Crystal record: Ag2GeTe3 (Imm2)

Ag2GeTe3 was built from Ag2SiTe3 (Imm2; itself a constructed crystal) by replacing Si by Ge.

Method
r2SCAN: meta-GGA DFT, gave the structure
PBEsol: plane-wave DFT, relaxed for itself

Computing times, on virtual CPUs of a shared AMD EPYC server
Method | k-points | One run
r2SCAN | 9×9×9 | 3.7 min on 1 CPU
PBEsol | 9×9×9 | 2.6 min on 1 CPU
HSE06 | 9×9×9 | 85 s on 16 CPUs
HISS | 5×5×5 | 75 s on 4 CPUs
One run is the wall time to compute the 6-atom cell from scratch, at fixed geometry with those k-points, plus any analysis of its bands, orbitals and charges, which differs between methods.

For the thermal conductivity, force constants were fitted to randomly displaced supercells, with k-meshes of their own, for the phonons' Boltzmann equation with three-phonon, four-phonon and isotope scattering. The crystal is perfect, ordered and at its 0 K volume, and conduction and scattering by electrons are left out. With r2SCAN or PBEsol, half of about 90 measured crystals came within a fifth and nine in ten within a factor of 2, not counting the softest and most anharmonic, for which no value is given. Heat that tunnels between modes is added, by Wigner's formula. Where a gap was too narrow for Born charges, long-range dipole forces are left out, which in tests changed a value by up to about 10%. A learned potential lacks long-range dipole forces, and is typically 10 to 25% from DFT.

Structure
The crystal is orthorhombic (Imm2). Its primitive cell in extended XYZ format, in Å:
6
Lattice="-4.4621 0 0 0 0 -6.3783 2.231 -6.618 -3.1892" pbc="T T T"
Ge 0 0 -0.166
Ag 0 -4.453 -6.378
Ag -2.231 -2.165 -3.188
Te -2.231 0 -4.956
Te 0 -2.165 -1.576
Te -2.231 -4.453 -4.765

Properties
Property | Method and value
Formation energy (eV/atom) | r2SCAN gives −0.085, PBEsol gives −0.018
Volume per atom (Å³) | r2SCAN gives 31.39, PBEsol gives 30.32
Mean lattice thermal conductivity at 300 K (W/(m K)) | r2SCAN gives 1.13, PBEsol gives 1.48
Bulk modulus (GPa) | PBEsol gives 49

It has no band gap in r2SCAN, and the states at the Fermi level are mainly Te p. It has none in HSE06 either.

Stability
At 0 K, r2SCAN finds no imaginary vibration at the zone centre.